Relaxed structures from a DFT study of an N vacancy near the interface of Si3N4 on Si(001)

They can include metastable forms and reference structures, such as a clean host or a free molecule. Learned potentials proposed many of the starting structures, and made any amorphous part.

A periodic cell (H18N71Si163, net moment 1 μB), relaxed in HSE06:
252
Lattice="11.5491 0 0 0 11.5491 0 0.5542 0.4135 28.1478" pbc="T T T"
N 6.871 3.53 0.032
Si 6.559 8.941 0.02
N 11.413 5.01 0.109
N 6.537 10.63 0.091
H 0.097 5.983 0.261
N 4.05 3.92 0.469
N 4.151 0.204 0.561
Si 9.694 0.458 0.772
Si 9.929 4.549 0.983
Si 9.719 8.481 0.952
Si 2.492 3.456 1.148
Si 5.651 3.793 1.216
Si 2.545 11.514 1.23
Si 2.824 7.721 1.343
Si 5.641 11.402 1.393
Si 5.218 7.829 1.548
Si 9.961 2.359 2.209
Si 2.134 5.657 2.346
Si 9.777 6.393 2.366
Si 5.891 5.804 2.509
Si 9.635 10.212 2.473
Si 5.991 1.904 2.571
Si 2.17 9.638 2.58
Si 2.27 1.798 2.705
Si 5.722 9.676 2.923
Si 8.034 2.156 3.722
Si 0.189 6.054 3.698
Si 0.198 2.143 3.782
Si 7.88 6.052 3.768
Si 0.102 9.884 3.764
Si 3.972 5.772 3.888
Si 7.831 9.85 3.947
Si 4.148 1.928 4.055
Si 3.847 9.739 4.219
Si 0.18 4.106 5.105
Si 7.93 4.078 5.112
Si 0.169 7.926 5.139
Si 0.164 0.223 5.194
Si 7.895 0.269 5.226
Si 7.855 7.889 5.238
Si 4.048 3.927 5.301
Si 3.952 7.702 5.315
Si 4.007 0.123 5.497
Si 9.827 4.059 6.515
Si 9.809 0.18 6.602
Si 2.061 4.032 6.561
Si 6.021 4.034 6.559
Si 2.023 7.849 6.612
Si 5.932 7.842 6.598
Si 9.811 7.861 6.552
Si 2.012 0.204 6.69
Si 6.015 0.188 6.687
Si 9.81 2.152 7.916
Si 9.811 5.95 7.935
Si 2.037 2.156 7.987
Si 5.978 2.151 7.98
Si 2.052 5.934 7.959
Si 5.968 5.935 7.958
Si 2.064 9.769 7.977
Si 5.971 9.758 7.977
Si 9.804 9.769 7.953
Si 4.008 2.159 9.295
Si 7.909 2.155 9.318
Si 11.708 5.935 9.339
Si 4.008 5.96 9.286
Si 7.886 5.953 9.313
Si 7.883 9.742 9.343
Si 4.017 9.778 9.309
Si 11.683 2.154 9.35
Si 11.712 9.747 9.356
Si 4.014 0.191 10.597
Si 7.888 0.189 10.604
Si 11.709 0.18 10.628
Si 4 4.075 10.684
Si 7.88 4.072 10.717
Si 11.711 4.064 10.745
Si 4.013 7.849 10.703
Si 7.869 7.823 10.743
Si 11.721 7.82 10.751
Si 5.948 0.228 11.924
Si 2.098 0.212 11.957
Si 5.917 4.091 12.048
Si 9.792 11.68 11.972
Si 2.108 4.084 12.096
Si 9.793 4.077 12.098
Si 2.115 7.834 12.124
Si 5.917 7.833 12.107
Si 9.79 7.789 12.116
Si 5.881 2.131 13.317
Si 9.793 2.065 13.277
Si 2.072 9.863 13.327
Si 5.981 9.877 13.282
Si 2.135 2.109 13.355
Si 9.792 9.768 13.361
Si 2.134 5.932 13.603
Si 5.882 5.917 13.568
Si 9.795 5.922 13.602
Si 7.844 2.019 14.548
Si 11.716 2.041 14.6
Si 4.045 10.026 14.568
Si 7.864 9.748 14.694
Si 11.71 9.795 14.712
Si 4.019 2.199 14.786
Si 7.808 5.844 14.939
Si 11.757 5.937 14.992
Si 4.021 5.922 15.114
Si 4.13 8.22 15.962
Si 7.85 11.723 15.956
Si 11.645 11.742 16.022
Si 4.022 0.287 16.119
Si 7.831 3.733 16.104
Si 11.683 3.806 16.109
Si 7.791 7.873 16.16
Si 11.855 7.999 16.241
Si 3.974 3.804 16.573
H 9.638 9.829 17.123
Si 9.698 0.686 17.301
Si 9.763 3.149 17.302
Si 9.769 8.34 17.308
Si 2.004 0.27 17.387
Si 2.378 8.704 17.388
Si 6.019 11.69 17.413
Si 5.912 8.514 17.462
Si 6.128 3.181 17.672
Si 1.784 3.339 17.731
N 6.07 10.112 18.183
N 2.151 10.28 18.242
N 6.239 1.53 18.491
N 1.632 1.669 18.472
N 2.777 7.462 18.55
N 5.649 7.338 18.714
H 6.361 6.617 18.77
N 9.745 3.962 18.904
N 1.284 4.559 18.933
H 11.594 7.298 18.897
H 6.797 10.079 18.905
N 6.566 4.282 18.984
N 3.964 5.086 19.425
Si 4.175 6.815 19.397
N 11.207 9.916 19.444
Si 9.991 11.167 19.418
Si 1.367 7.419 19.546
Si 9.899 8.727 19.617
Si 8.152 4.036 19.703
Si 11.29 4.244 19.754
Si 1.325 10.209 19.789
Si 0.842 1.395 20.058
N 8.827 10.079 20.131
Si 5.255 4.212 20.217
N 10.748 0.85 20.275
Si 6.311 1.657 20.272
Si 2.412 4.959 20.251
H 10.14 1.613 20.547
N 1.705 8.8 20.559
N 4.914 2.601 20.708
N 7.702 2.627 20.682
N 0.513 2.946 20.655
N 1.719 6.403 20.815
N 1.746 11.609 20.803
H 4.066 9.954 20.865
N 9.349 7.755 20.972
H 6.213 8.598 21.019
N 8.362 5.045 21.101
N 4.176 7.165 21.168
N 10.934 5.064 21.263
N 5.925 0.493 21.499
Si 2.619 7.763 21.532
H 6.531 5.637 21.561
Si 8.413 9.203 21.585
N 5.734 5.022 21.665
Si 9.587 6.143 21.677
N 6.698 9.17 21.705
N 3.044 4.491 21.811
N 4.048 10.139 21.867
Si 11.239 3.493 22.04
Si 8.261 3.586 22.018
Si 4.609 1.617 22.157
Si 4.293 5.729 22.21
Si 2.865 11.399 22.189
Si 5.739 10.489 22.261
N 9.768 2.776 22.36
H 11.61 8.75 22.485
Si 2.524 3.228 22.826
H 11.036 11.591 22.783
N 11.325 7.96 23.05
N 2.433 8.065 23.126
N 0.834 3.068 23.203
N 9.002 9.537 23.22
N 9.291 6.415 23.413
N 7.993 3.795 23.728
N 8.213 0.935 23.847
N 5.298 1.921 23.793
Si 9.835 8.079 23.823
N 2.181 10.862 23.779
N 10.915 11.53 23.793
Si 9.108 2.4 23.896
N 4.235 5.946 23.924
Si 1.12 7.432 23.937
N 6.077 10.757 23.973
N 1.368 5.795 24.132
Si 9.244 11.077 24.165
H 4.435 7.886 24.278
Si 2.699 9.246 24.315
Si 6.549 0.839 24.395
N 3.065 3.541 24.398
Si 8.406 5.319 24.483
H 0.618 5.287 24.591
N 4.313 8.791 24.72
Si 0.84 11.547 24.737
Si 12.008 2.752 24.83
Si 2.842 5.222 24.77
N 7.053 6.28 24.893
N 10.297 2.521 25.047
Si 5.508 5.614 25.021
Si 4.444 2.767 25.065
N 1.417 8.455 25.314
Si 5.576 9.744 25.283
N 1.315 1.489 25.515
N 10.109 8.4 25.545
N 5.238 4.108 25.776
N 8.813 10.829 25.838
N 11.959 4.077 25.91
N 9.132 4.884 26.014
N 6.561 0.986 26.145
N 11.914 10.729 26.115
Si 10.316 3.713 26.247
Si 11.669 9.057 26.239
N 3.919 1.726 26.332
N 6.991 8.823 26.28
Si 8.828 9.222 26.345
Si 6.782 7.055 26.446
N 2.828 5.333 26.508
N 4.752 10.566 26.5
N 5.213 6.482 26.573
Si 2.306 1.714 26.945
Si 5.036 0.616 26.987
H 4.035 10.024 26.96
Si 7.987 11.931 27.001
Si 4.457 5.03 27.072
Si 1.427 4.565 27.171
H 10.256 3.233 27.627
Si 8.596 5.078 27.681
N 7.806 6.58 27.694
Si 11.989 11.089 27.798
N 9.01 1.32 27.883
N 2.066 3.176 27.947
N 11.593 9.275 28.001
N 2.024 11.886 27.998
H 7.761 2.976 28.118
H 8.402 7.313 28.063
H 2.994 8.318 28.063
N 8.843 9.002 28.054

A periodic cell (H18N71Si163, charge -1), relaxed in HSE06:
252
Lattice="11.5491 0 0 0 11.5491 0 0.5542 0.4135 28.1478" pbc="T T T"
N 6.884 3.527 0.04
Si 6.562 8.939 0.004
N 11.423 5.01 0.117
N 6.546 10.627 0.091
H 0.088 5.99 0.244
N 4.056 3.927 0.475
N 4.156 0.198 0.562
Si 9.694 0.46 0.755
Si 9.722 8.485 0.945
Si 9.936 4.545 0.978
Si 2.499 3.453 1.143
Si 5.656 3.792 1.212
Si 2.55 11.512 1.224
Si 2.83 7.718 1.342
Si 5.646 11.396 1.386
Si 5.225 7.829 1.54
Si 9.964 2.356 2.202
Si 2.137 5.654 2.343
Si 9.78 6.393 2.361
Si 5.895 5.804 2.504
Si 9.639 10.214 2.467
Si 5.993 1.9 2.566
Si 2.174 9.637 2.577
Si 2.275 1.796 2.701
Si 5.726 9.673 2.92
Si 8.037 2.155 3.717
Si 0.191 6.053 3.694
Si 0.201 2.14 3.777
Si 7.884 6.053 3.765
Si 0.104 9.882 3.761
Si 3.975 5.772 3.885
Si 7.835 9.849 3.943
Si 4.152 1.926 4.053
Si 3.851 9.738 4.216
Si 0.181 4.104 5.101
Si 7.931 4.078 5.108
Si 0.17 7.924 5.137
Si 0.166 0.221 5.191
Si 7.897 0.268 5.223
Si 7.857 7.888 5.237
Si 4.05 3.927 5.298
Si 3.954 7.702 5.314
Si 4.008 0.122 5.495
Si 9.828 4.058 6.512
Si 9.81 0.179 6.6
Si 2.062 4.031 6.558
Si 6.022 4.034 6.557
Si 2.024 7.849 6.612
Si 5.933 7.843 6.597
Si 9.812 7.86 6.551
Si 2.013 0.203 6.689
Si 6.016 0.187 6.685
Si 9.81 2.152 7.915
Si 9.81 5.949 7.934
Si 2.037 2.156 7.986
Si 5.978 2.151 7.979
Si 2.051 5.933 7.959
Si 5.967 5.935 7.958
Si 2.064 9.769 7.978
Si 5.97 9.758 7.977
Si 9.804 9.769 7.953
Si 4.007 2.16 9.295
Si 7.908 2.155 9.317
Si 11.682 2.155 9.349
Si 11.707 5.935 9.34
Si 4.007 5.96 9.287
Si 7.885 5.953 9.313
Si 7.882 9.743 9.344
Si 4.015 9.778 9.311
Si 11.711 9.748 9.357
Si 4.011 0.192 10.599
Si 7.886 0.19 10.605
Si 11.706 0.181 10.63
Si 3.997 4.074 10.685
Si 7.877 4.072 10.716
Si 11.708 4.063 10.746
Si 4.01 7.849 10.705
Si 7.866 7.823 10.744
Si 11.718 7.819 10.754
Si 5.945 0.23 11.927
Si 2.094 0.215 11.959
Si 5.915 4.09 12.05
Si 9.788 11.683 11.974
Si 2.105 4.084 12.098
Si 9.788 4.077 12.099
Si 2.111 7.833 12.127
Si 5.914 7.832 12.11
Si 9.785 7.789 12.119
Si 5.875 2.132 13.322
Si 9.786 2.067 13.283
Si 2.068 9.865 13.328
Si 5.978 9.878 13.283
Si 2.13 2.111 13.362
Si 9.787 9.77 13.361
Si 2.13 5.931 13.607
Si 5.877 5.916 13.572
Si 9.789 5.92 13.605
Si 7.836 2.019 14.557
Si 11.708 2.048 14.606
Si 4.042 10.031 14.568
Si 7.859 9.749 14.696
Si 11.703 9.799 14.713
Si 4.014 2.206 14.793
Si 7.802 5.838 14.945
Si 11.75 5.935 14.995
Si 4.016 5.919 15.12
Si 4.128 8.22 15.956
Si 7.841 11.722 15.965
Si 11.635 11.747 16.022
Si 4.021 0.29 16.121
Si 7.815 3.729 16.118
Si 11.675 3.809 16.122
Si 7.79 7.872 16.158
Si 11.851 8 16.239
Si 3.969 3.805 16.591
H 9.63 9.826 17.112
Si 9.691 0.686 17.309
Si 9.75 3.151 17.315
Si 9.766 8.339 17.31
Si 1.998 0.276 17.381
Si 2.377 8.706 17.381
Si 6.012 11.692 17.432
Si 5.908 8.508 17.46
Si 6.118 3.167 17.699
Si 1.777 3.348 17.748
N 6.054 10.103 18.182
N 2.142 10.28 18.22
N 6.233 1.527 18.504
N 1.624 1.671 18.463
N 2.774 7.465 18.538
H 6.342 6.585 18.738
N 5.64 7.316 18.687
N 9.727 3.96 18.912
N 1.274 4.567 18.942
H 11.596 7.315 18.883
H 6.731 10.07 18.949
N 6.545 4.278 18.997
N 3.946 5.08 19.421
Si 4.169 6.804 19.391
N 11.204 9.913 19.427
Si 9.985 11.161 19.427
Si 1.365 7.434 19.542
Si 9.901 8.722 19.622
Si 8.128 4.029 19.719
Si 11.281 4.236 19.762
Si 1.323 10.218 19.778
Si 0.847 1.385 20.063
N 8.829 10.068 20.137
Si 5.219 4.188 20.239
N 10.747 0.843 20.275
Si 6.278 1.63 20.325
Si 2.402 4.977 20.278
N 1.708 8.815 20.546
H 10.144 1.603 20.57
N 0.509 2.937 20.645
N 4.871 2.574 20.702
N 7.676 2.631 20.7
N 1.711 6.431 20.812
H 4.09 9.861 20.843
N 1.749 11.599 20.784
N 9.356 7.744 20.97
N 8.363 5.041 21.111
H 6.19 8.502 21.106
N 4.183 7.173 21.151
N 10.941 5.056 21.269
N 5.966 0.447 21.486
Si 2.635 7.79 21.525
H 6.534 5.613 21.553
Si 8.404 9.187 21.586
N 5.721 5.02 21.668
Si 9.595 6.132 21.679
N 6.7 9.13 21.721
N 3.036 4.555 21.836
N 4.056 10.051 21.842
Si 8.27 3.575 22.024
Si 11.272 3.482 22.051
Si 4.392 1.67 22.199
Si 4.287 5.744 22.213
Si 5.738 10.483 22.228
Si 2.926 11.363 22.16
N 9.785 2.772 22.36
H 11.612 8.764 22.489
Si 2.632 3.193 22.817
H 11.04 11.582 22.78
N 11.326 7.969 23.046
N 2.436 8.054 23.125
N 0.886 3.06 23.189
N 9.003 9.533 23.219
N 9.301 6.412 23.417
N 8.009 3.789 23.735
N 5.262 1.909 23.803
Si 9.837 8.079 23.819
N 2.183 10.839 23.768
N 10.918 11.524 23.79
N 8.213 0.935 23.852
Si 9.126 2.39 23.895
N 4.244 5.963 23.934
Si 1.117 7.431 23.93
N 6.07 10.747 23.961
N 1.359 5.803 24.145
Si 9.243 11.077 24.157
H 4.428 7.874 24.301
Si 2.697 9.241 24.309
Si 6.525 0.837 24.365
N 3.053 3.569 24.439
Si 8.418 5.311 24.483
H 0.612 5.288 24.597
N 4.304 8.782 24.738
Si 0.856 11.54 24.721
Si 0.502 2.762 24.808
Si 2.84 5.237 24.775
N 7.066 6.272 24.9
N 10.329 2.521 25.034
Si 5.514 5.615 25.024
Si 4.439 2.779 25.071
N 1.416 8.449 25.313
Si 5.568 9.749 25.268
N 1.325 1.482 25.515
N 10.113 8.396 25.545
N 5.249 4.114 25.791
N 8.823 10.829 25.838
N 11.976 4.074 25.913
N 9.148 4.874 26.015
N 6.562 0.976 26.133
N 11.922 10.727 26.108
Si 10.338 3.702 26.236
Si 11.673 9.056 26.23
N 7 8.822 26.284
Si 8.835 9.222 26.34
N 3.925 1.737 26.351
Si 6.795 7.052 26.447
N 2.833 5.36 26.525
N 4.76 10.564 26.506
N 5.227 6.489 26.583
Si 2.309 1.716 26.94
H 4.026 10.028 26.943
Si 5.04 0.617 26.978
Si 7.984 11.93 26.985
Si 4.461 5.042 27.073
Si 1.439 4.572 27.169
H 10.276 3.233 27.623
Si 8.608 5.071 27.675
N 7.82 6.574 27.698
Si 11.992 11.09 27.785
N 9.002 1.321 27.878
N 2.07 3.18 27.951
N 11.597 9.277 27.998
N 2.023 11.89 28.002
H 7.768 2.97 28.118
H 8.42 7.308 28.059
H 2.994 8.315 28.064
N 8.848 9 28.052
